Relaxed surfaces of CaGeO3 (I41/a)

Miller indices refer to the conventional cell with roughly a = 12.5 Å, c = 12.4 Å. A slab's termination, or an adsorbate's site, needn't be the most stable one. Unless it was free, the lattice is the bulk crystal's, which may come from another functional.

A (001) slab (32 Ca, 32 Ge and 96 O atoms), relaxed in r2SCAN with the first 68 atoms held:
160
Lattice="12.5187 0 0 0 12.5187 0 0 0 27.4297" pbc="T T F"
O 2.803 1.389 11.473
O 9.716 4.87 11.473
O 3.611 7.24 11.548
O 8.908 11.538 11.548
O 11.226 2.622 11.741
O 1.293 3.638 11.741
O 7.301 8.542 11.761
O 5.218 10.236 11.761
Ge 1.584 0.186 12.081
Ge 10.934 6.074 12.081
Ca 7.817 6.302 12.136
Ca 4.702 12.476 12.136
Ge 3.13 3.13 12.17
Ge 9.389 3.13 12.17
Ca 1.557 6.302 12.203
Ca 3.13 9.389 12.17
Ca 9.389 9.389 12.17
Ca 10.962 12.476 12.203
Ge 7.844 0.186 12.258
Ge 4.675 6.074 12.258
O 4.967 2.622 12.598
O 7.552 3.638 12.598
O 1.042 8.542 12.578
O 11.477 10.236 12.578
O 9.87 7.24 12.791
O 2.648 11.538 12.791
O 9.062 1.389 12.866
O 3.457 4.87 12.866
O 0.382 0.833 13.148
O 12.137 5.426 13.148
O 5.73 6.8 13.537
O 6.789 11.979 13.537
Ca 0 3.13 13.739
Ge 6.259 3.13 13.715
Ge 0 9.389 13.715
Ca 6.259 9.389 13.691
O 2.589 2.6 13.893
O 9.929 3.659 13.893
O 3.963 9.007 14.282
O 8.556 9.771 14.282
O 4.519 0.327 14.564
O 8 5.932 14.564
O 2.149 6.741 14.638
O 10.37 12.038 14.638
O 6.767 1.837 14.832
O 5.751 4.422 14.832
O 11.672 8.347 14.852
O 0.847 10.431 14.852
Ge 3.315 1.545 15.172
Ge 9.203 4.714 15.172
Ca 9.432 7.832 15.227
Ca 3.087 10.946 15.227
Ca 0 0 15.26
Ge 6.259 0 15.26
Ca 9.432 1.573 15.293
Ca 3.087 4.687 15.293
Ca 0 6.259 15.26
Ge 6.259 6.259 15.26
Ge 3.315 7.805 15.348
Ge 9.203 10.973 15.348
O 11.672 2.088 15.668
O 0.847 4.171 15.668
O 6.767 8.096 15.689
O 5.751 10.682 15.689
O 2.149 0.481 15.882
O 10.37 5.778 15.882
O 4.519 6.587 15.956
O 8 12.192 15.956
Ge 6.259 3.13 7.4
O 9.137 8.789 7.634
O 3.382 9.989 7.634
Ca 0 3.13 7.653
O 10.341 2.694 8.034
O 2.177 3.565 8.034
O 8.436 0.468 8.45
O 5.414 2.062 8.548
O 7.105 4.198 8.548
O 4.083 5.792 8.45
O 10.853 6.419 8.473
O 1.666 12.359 8.473
O 0.725 7.784 8.698
O 11.794 10.994 8.698
Ge 9.636 7.748 8.912
Ca 3.103 7.982 8.88
Ca 9.415 10.796 8.88
Ge 2.883 11.031 8.912
Ca 6.202 6.341 9.018
Ca 6.317 12.437 9.018
Ca 3.11 1.637 9.081
Ge 9.58 1.558 9.121
Ca 9.409 4.623 9.081
Ge 2.939 4.701 9.121
Ge 12.506 6.331 9.292
Ge 0.013 12.448 9.292
O 0.5 1.85 9.5
O 12.019 4.409 9.5
O 5.34 8.336 9.549
O 7.179 10.442 9.549
O 8.41 6.66 9.572
O 4.109 12.118 9.572
O 10.813 0.519 9.868
O 1.706 5.74 9.868
O 10.241 8.902 10.093
O 2.278 9.876 10.093
O 8.847 2.653 10.41
O 3.672 3.607 10.41
Ca 0 9.389 10.361
Ca 6.259 3.13 10.543
Ge 0 3.13 10.646
Ge 6.259 9.389 10.59
O 12.017 6.835 10.933
O 0.502 11.943 10.933
O 6.644 0.822 11.163
O 5.875 5.437 11.163
O 3.867 2.738 16.301
O 8.652 3.522 16.301
O 2.523 8.869 16.535
O 9.995 9.909 16.535
Ca 0 9.389 16.702
Ge 6.259 9.389 16.742
Ge 0 3.13 16.865
O 5.725 0.465 17.024
Ca 6.259 3.13 17.05
O 6.793 5.795 17.024
O 0.531 7.093 17.614
O 11.988 11.685 17.614
O 9.036 7.644 17.735
O 3.483 11.134 17.735
O 1.084 2.264 17.914
O 11.435 3.996 17.914
O 4.974 8.954 17.886
O 7.545 9.824 17.886
Ge 3.112 9.42 18.111
Ge 9.407 9.358 18.111
Ca 1.597 0.149 18.152
Ca 10.922 6.11 18.152
Ge 7.805 6.399 18.368
Ge 4.714 12.379 18.368
O 7.557 2.068 18.505
O 4.962 4.191 18.505
Ca 4.72 6.274 18.491
Ca 7.799 12.505 18.491
Ca 9.445 3.082 18.606
Ca 3.074 3.177 18.606
O 11.144 8.8 18.634
O 1.374 9.978 18.634
O 3.574 0.965 19.004
O 8.945 5.294 19.004
Ge 1.557 6.95 19.031
Ge 10.962 11.828 19.031
O 10.154 0.803 19.161
O 2.365 5.456 19.161
O 3.077 7.999 19.168
O 9.441 10.779 19.168
O 6.715 7.243 19.426
O 5.804 11.535 19.426
Ge 0 9.389 19.64
Ca 6.259 9.389 19.763
O 0.569 7.857 20.318
O 11.95 10.921 20.318

A (001) slab (32 Ca, 32 Ge and 96 O atoms), relaxed in r2SCAN with the first 72 atoms held:
160
Lattice="12.5187 0 0 0 12.5187 0 0 0 28.5426" pbc="T T F"
O 11.226 2.622 11.741
O 1.293 3.638 11.741
O 7.301 8.542 11.761
O 5.218 10.236 11.761
Ge 1.584 0.186 12.081
Ge 10.934 6.074 12.081
Ca 7.817 6.302 12.136
Ca 4.702 12.476 12.136
Ge 3.13 3.13 12.17
Ge 9.389 3.13 12.17
Ca 1.557 6.302 12.203
Ca 3.13 9.389 12.17
Ca 9.389 9.389 12.17
Ca 10.962 12.476 12.203
Ge 7.844 0.186 12.258
Ge 4.675 6.074 12.258
O 4.967 2.622 12.598
O 7.552 3.638 12.598
O 1.042 8.542 12.578
O 11.477 10.236 12.578
O 9.87 7.24 12.791
O 2.648 11.538 12.791
O 9.062 1.389 12.866
O 3.457 4.87 12.866
O 0.382 0.833 13.148
O 12.137 5.426 13.148
O 5.73 6.8 13.537
O 6.789 11.979 13.537
Ca 0 3.13 13.739
Ge 6.259 3.13 13.715
Ge 0 9.389 13.715
Ca 6.259 9.389 13.691
O 2.589 2.6 13.893
O 9.929 3.659 13.893
O 3.963 9.007 14.282
O 8.556 9.771 14.282
O 4.519 0.327 14.564
O 8 5.932 14.564
O 2.149 6.741 14.638
O 10.37 12.038 14.638
O 6.767 1.837 14.832
O 5.751 4.422 14.832
O 11.672 8.347 14.852
O 0.847 10.431 14.852
Ge 3.315 1.545 15.172
Ge 9.203 4.714 15.172
Ca 9.432 7.832 15.227
Ca 3.087 10.946 15.227
Ca 0 0 15.26
Ge 6.259 0 15.26
Ca 9.432 1.573 15.293
Ca 3.087 4.687 15.293
Ca 0 6.259 15.26
Ge 6.259 6.259 15.26
Ge 3.315 7.805 15.348
Ge 9.203 10.973 15.348
O 11.672 2.088 15.668
O 0.847 4.171 15.668
O 6.767 8.096 15.689
O 5.751 10.682 15.689
O 2.149 0.481 15.882
O 10.37 5.778 15.882
O 4.519 6.587 15.956
O 8 12.192 15.956
O 3.963 2.748 16.238
O 8.556 3.511 16.238
O 2.589 8.86 16.627
O 9.929 9.919 16.627
Ge 0 3.13 16.805
Ca 6.259 3.13 16.829
Ca 0 9.389 16.781
Ge 6.259 9.389 16.805
Ca 0 3.13 7.648
O 9.113 8.714 7.55
O 3.406 10.064 7.55
O 10.313 2.704 7.995
O 2.206 3.556 7.995
O 8.343 0.52 8.415
O 4.176 5.739 8.415
O 10.96 6.41 8.404
O 1.559 12.368 8.404
O 0.791 7.86 8.747
O 11.728 10.919 8.747
Ge 9.629 7.686 8.795
Ca 3.104 8.147 8.785
Ca 9.415 10.631 8.785
Ge 2.89 11.092 8.795
Ca 6.162 6.539 9.023
Ca 6.356 12.239 9.023
Ge 9.535 1.56 9.074
Ge 2.984 4.699 9.074
Ca 2.787 1.631 9.15
Ca 9.732 4.628 9.15
Ge 0.06 6.396 9.272
O 8.412 6.455 9.34
O 4.106 12.323 9.34
Ge 12.459 12.382 9.272
O 0.475 1.865 9.499
O 12.044 4.395 9.499
O 5.295 8.373 9.575
O 7.224 10.406 9.575
O 10.775 0.552 9.827
O 1.743 5.707 9.827
O 10.183 8.766 10.075
O 2.336 10.012 10.075
O 8.786 2.717 10.349
O 3.733 3.542 10.349
Ca 0 9.389 10.379
Ge 6.259 9.389 10.598
Ge 0 3.13 10.654
Ca 6.259 3.13 10.743
O 12.038 6.798 10.921
O 0.481 11.98 10.921
O 6.642 0.835 11.126
O 5.877 5.425 11.126
O 2.791 1.388 11.471
O 9.728 4.871 11.471
O 3.594 7.23 11.613
O 8.925 11.548 11.613
O 5.741 0.464 16.991
O 6.778 5.795 16.991
O 0.591 7.073 17.65
O 9.029 7.656 17.705
O 3.49 11.122 17.705
O 11.927 11.705 17.65
O 1.156 2.356 17.872
O 11.363 3.903 17.872
O 4.987 8.939 17.936
O 7.532 9.839 17.936
Ca 1.55 0.245 18.145
Ca 10.969 6.015 18.145
Ge 9.385 9.332 18.186
Ge 3.134 9.446 18.186
Ge 7.814 6.401 18.338
Ge 4.704 12.377 18.338
Ca 4.762 6.276 18.529
Ca 7.757 12.502 18.529
O 7.168 2.079 18.697
O 5.351 4.18 18.697
O 11.152 8.799 18.666
O 1.366 9.979 18.666
O 3.511 0.932 18.864
O 9.007 5.328 18.864
Ge 1.619 6.967 19.076
Ge 10.899 11.811 19.076
O 10.008 0.754 19.182
Ca 3.293 3.147 19.175
Ca 9.226 3.112 19.175
O 2.511 5.505 19.182
O 3.118 8.045 19.265
O 9.401 10.733 19.265
O 6.728 7.26 19.383
O 5.791 11.518 19.383
Ge 0 9.389 19.69
Ca 6.259 9.389 19.832
Ge 6.259 3.13 19.97
O 0.592 7.852 20.345
O 11.927 10.926 20.345
O 4.842 2.543 20.718
O 7.677 3.716 20.718

A (101) slab (32 Ca, 32 Ge and 96 O atoms), relaxed in r2SCAN with the first 102 atoms held:
160
Lattice="10.7964 0 0 -3.5385 10.2001 0 0 0 34.4059" pbc="T T F"
O 8.411 6.162 11.746
O 7.672 8.883 11.921
O 2.37 5.406 12.103
O 2.717 10.059 12.239
Ca 9.847 2.605 12.343
Ca 2.642 7.733 12.295
Ge 0.67 5.309 12.417
Ge 7.939 0.137 12.543
O 3.147 2.642 12.791
O 0.331 7.046 12.83
O 4.941 8.657 12.943
O 6.084 2.69 12.95
Ca 4.364 0.736 13.432
Ca 4.361 4.526 13.42
Ge 8.007 5.826 13.449
Ge -2.835 9.472 13.525
O 0.208 4.162 13.631
O 6.324 6.4 13.562
O -1.071 9.107 13.694
O 0.356 0.95 13.768
O 8.295 1.378 13.821
O 8.191 4.108 13.887
O 3.71 6.747 14.283
Ca 1.679 2.647 14.548
Ge 7.077 2.647 14.548
Ge -0.09 7.747 14.548
Ge 5.308 7.747 14.548
O 1.514 8.859 14.496
O -1.695 6.634 14.6
O 6.905 8.746 14.814
O 5.963 1.185 15.21
O 5.859 3.915 15.276
O 3.002 4.343 15.329
O 0.89 6.386 15.402
O 3.15 1.131 15.466
O 4.292 9.093 15.534
Ge 2.654 6.021 15.571
Ge 2.609 9.667 15.648
Ca 9.793 0.767 15.677
Ca -1.007 4.557 15.665
O 8.07 2.603 16.147
O 5.674 6.836 16.154
O 0.211 2.651 16.306
O -0.511 8.448 16.267
Ge 6.216 5.156 16.554
Ge -0.851 10.184 16.68
Ca 4.307 2.688 16.754
Ca 7.974 7.761 16.801
O 7.899 5.434 16.858
O -2.55 10.088 16.994
O 2.943 6.611 17.175
O 2.204 9.332 17.351
O 8.702 0.468 17.712
Ge 7.77 1.926 17.798
Ge 0.749 3.308 17.847
O -0.015 4.891 17.77
O 5.329 4.481 17.879
Ca 0.77 7.081 17.865
Ca 4.392 8.398 17.864
O 3.611 0.622 18.1
O 2.495 3.344 18.061
O 6.018 1.696 18.221
O 6.591 8.112 18.642
O -1.339 7.432 18.842
Ge 5.217 0.129 18.946
Ca 10.616 0.129 18.946
Ca 3.448 5.229 18.946
Ca 8.846 5.229 18.946
O 8.235 3.026 19.051
O 0.305 2.346 19.251
O 0.879 8.762 19.672
O 4.401 7.113 19.832
O 3.286 9.835 19.793
Ca 2.505 2.059 20.029
Ca 6.126 3.376 20.028
O 1.567 5.976 20.014
Ge 6.147 7.149 20.046
O 6.911 5.566 20.123
Ge -0.873 8.531 20.095
O -1.806 9.99 20.181
O 4.692 1.126 20.542
O 3.953 3.847 20.718
O 9.447 0.37 20.899
O -1.003 5.023 21.035
Ca 9.719 2.697 21.091
Ca 2.589 7.77 21.139
Ge 7.747 0.273 21.213
Ge 0.681 5.301 21.339
O 7.408 2.01 21.626
O 6.685 7.806 21.587
O 1.222 3.621 21.739
O -1.174 7.854 21.746
Ge 4.288 0.79 22.245
Ca 7.903 5.9 22.228
Ca -2.897 9.691 22.216
Ge 4.242 4.436 22.321
O 2.604 1.365 22.358
O 3.746 9.326 22.427
O 6.006 4.071 22.49
O 3.894 6.115 22.564
O 1.037 6.543 22.617
O 0.933 9.273 22.683
O 4.095 6.943 7.992
O 1.388 5.552 8.693
O 3.744 9.916 8.828
O 9.323 3.782 8.901
Ge 0.377 6.914 8.871
Ge 4.466 8.291 8.976
Ca 0.802 3.508 9.164
Ca 7.962 1.866 9.255
O 6.197 8.509 9.348
O -1.326 6.582 9.479
Ca 3.547 5.447 9.674
O 2.95 3.165 9.836
Ca 5.348 0.029 10.044
O 0.887 8.117 10.03
O 5.962 2.196 10.097
Ge 9.041 4.954 10.233
Ca 7.163 10.18 10.26
O 3.966 7.563 10.577
O 0.833 1.933 10.895
O -0.179 4.62 11.031
O 3.269 0.427 11.109
O 8.019 3.65 11.057
O 8.85 0.815 11.206
Ge 2.616 2.09 11.171
O 5.391 4.879 11.216
Ge 6.262 3.387 11.308
Ca 6.103 7.196 11.286
Ca -0.981 8.247 11.364
O -0.027 1.683 23.048
O 8.606 3.727 23.249
O 5.33 1.592 23.402
Ge 1.587 2.648 23.382
Ge 6.989 2.728 23.394
Ge 0.075 7.905 23.44
Ca 5.295 7.855 23.353
O 3.211 3.649 23.558
O 7.811 1.242 24.142
O 6.707 6.377 24.234
O -1.316 8.82 24.177
O 0.75 4.038 24.27
Ge 9.589 1.162 24.377
O 6.386 9.667 24.356
Ca 2.329 5.745 24.52
Ca 2.417 9.813 24.549
Ge -1.01 4.062 24.612
O 1.301 7.787 24.748
O 2.011 1.649 24.919
O 6.422 3.444 25.017
O -1.25 5.72 24.974
Ca 4.223 2.672 25.367
Ge 6.105 5.195 25.426
O 9.723 2.52 25.529
Ge -1.029 10.19 25.476
O 4.353 5.141 25.563
O 4.193 0.386 25.706
Ca -2.54 7.35 25.905
O -1.951 9.43 26.687
O 6.943 5.731 26.84

A (110) slab (32 Ca, 32 Ge and 96 O atoms), relaxed in r2SCAN with the first 103 atoms held:
160
Lattice="10.7964 0 0 -3.7194 10.1356 0 0 0 34.8104" pbc="T T F"
Ge 6.169 7.108 11.725
O 4.977 1.143 11.936
O 9.781 0.187 12.132
O 4.149 3.883 12.334
O -0.906 4.9 12.549
Ge 8.097 0 12.687
Ca -0.916 2.554 12.687
Ge 0.839 5.068 12.687
Ca 2.595 7.582 12.687
O 1.284 3.371 12.824
O -1.413 7.767 13.04
O 7.693 1.645 13.242
O 6.526 7.6 13.438
Ge 4.638 0.639 13.648
O 2.938 0.959 13.721
Ca 8.078 5.708 13.768
Ca -2.773 9.515 13.829
O 6.367 3.942 13.9
Ge 4.615 4.424 13.911
O 1.377 6.079 14.022
O 4.194 8.902 13.96
O 1.381 9.151 14.041
O 4.315 6.193 14.143
O -0.144 1.294 14.581
O 5.561 1.554 14.907
Ca 1.769 2.534 14.9
Ge 7.167 2.534 14.9
O 8.774 3.514 14.892
Ca -0.09 7.602 14.9
Ge 5.308 7.602 14.9
O 3.683 3.774 15.219
O 6.301 9.01 15.656
O -1.561 6.053 15.759
O 6.422 6.301 15.84
O -1.558 9.125 15.777
Ge 9.72 0.644 15.889
O 7.968 1.126 15.899
Ca 2.592 5.688 15.971
Ca 2.538 9.495 16.031
O 0.6 4.108 16.079
Ge -1.099 4.429 16.151
O 4.09 7.603 16.362
O 6.642 3.423 16.558
O 1.233 7.436 16.76
O 2.255 1.697 16.975
Ge 2.699 0 17.113
Ca 4.455 2.514 17.113
Ge 6.238 5.068 17.113
Ca -2.776 7.621 17.113
O 4.445 0.168 17.25
O 10.186 1.185 17.466
O 4.554 4.881 17.668
O -1.439 3.925 17.864
Ge 4.446 8.096 18.074
O 3.56 9.581 18.147
Ca 0.872 3.12 18.194
Ca 8.076 1.859 18.255
O 1.941 5.334 18.326
Ge 0.885 6.813 18.337
O 7.332 5.666 18.386
O -1.784 9.282 18.448
O 6.13 8.221 18.467
O -0.879 6.485 18.569
O 5.903 2.224 19.007
Ca 0 0 19.326
Ca 5.398 0 19.326
O 3.172 3.222 19.318
Ge -1.86 5.068 19.326
Ge 3.539 5.068 19.326
O 3.905 6.914 19.333
O 1.174 7.912 19.645
O 7.956 3.651 20.082
O 8.861 0.853 20.203
O 0.947 1.915 20.185
Ge 6.192 3.323 20.315
O -0.255 4.47 20.266
O 5.136 4.802 20.325
Ca -0.999 8.277 20.397
O 3.517 0.555 20.505
Ca 6.205 7.016 20.457
Ge 2.631 2.04 20.577
O 8.516 6.211 20.788
O 2.523 5.255 20.984
O -3.108 8.951 21.186
O 2.632 9.968 21.401
Ge 8.097 0 21.539
Ca 9.853 2.514 21.539
Ge 0.839 5.068 21.539
Ca 2.622 7.621 21.539
O 4.822 8.439 21.676
O 5.845 2.699 21.892
O 0.435 6.712 22.094
O 2.987 2.533 22.29
Ge 8.176 5.706 22.5
Ca 4.539 0.64 22.62
O 6.477 6.027 22.573
Ca 4.485 4.447 22.681
O 0.655 3.834 22.812
O -0.891 9.01 22.752
Ge -2.643 9.491 22.763
O 8.635 1.011 22.874
O 8.638 4.083 22.893
O 0.777 1.125 22.996
O 8.298 3.236 8.349
O 0.817 1.235 8.704
O 0.287 4.474 9.055
Ge 1.038 2.923 9.31
Ge 8.205 1.947 9.433
O 9.152 0.431 9.525
Ca 0.767 6.799 9.461
O 6.423 1.463 9.678
O 2.715 3.23 9.718
Ca 8.936 4.817 10.034
O 1.114 8.967 9.989
O -1.197 7.08 10.184
Ge 0.003 0.527 10.272
Ge 5.726 0.136 10.569
Ca 3.619 5.085 10.557
O 7.182 8.138 10.755
O 0.341 2.191 10.872
O 8.402 2.822 10.968
O -2.094 9.989 11.148
O 1.681 5.923 11.342
O 4.506 7.009 11.308
Ge -1.873 8.174 11.315
O 3.266 9.496 11.528
O 6.937 5.505 11.568
Ca 2.656 2.014 11.651
Ca 6.38 3.156 11.709
Ge 1.842 2.447 23.644
O 3.224 6.079 23.637
O 1.559 8.57 23.696
O -1.712 6.624 23.781
Ca 5.213 7.413 23.798
Ca 7.035 2.657 23.886
Ge -0.042 7.702 23.877
O 7.083 8.734 23.891
O 2.912 1.28 24.51
O 5.972 0.857 24.643
O 5.309 3.975 24.714
Ca -0.905 4.588 24.727
Ca 9.722 0.292 24.822
O 0.604 6.233 24.875
O 1.86 3.665 24.97
Ge 2.226 5.523 24.963
O 4.302 9 25.073
Ge 2.513 9.35 25.125
O -0.716 8.617 25.374
O 7.919 4.37 25.641
Ca -2.787 7.719 25.691
Ge 2.546 0.182 25.944
O 6.037 6.604 25.873
Ge 6.247 4.813 26.028
O -2.91 10.048 26.101
Ca 3.898 3.086 26.536
O 3.005 5.463 26.477
O 2.204 8.513 26.579
Ca 4.005 7.333 26.974
O 3.339 1.004 27.184
O 5.551 4.247 27.479
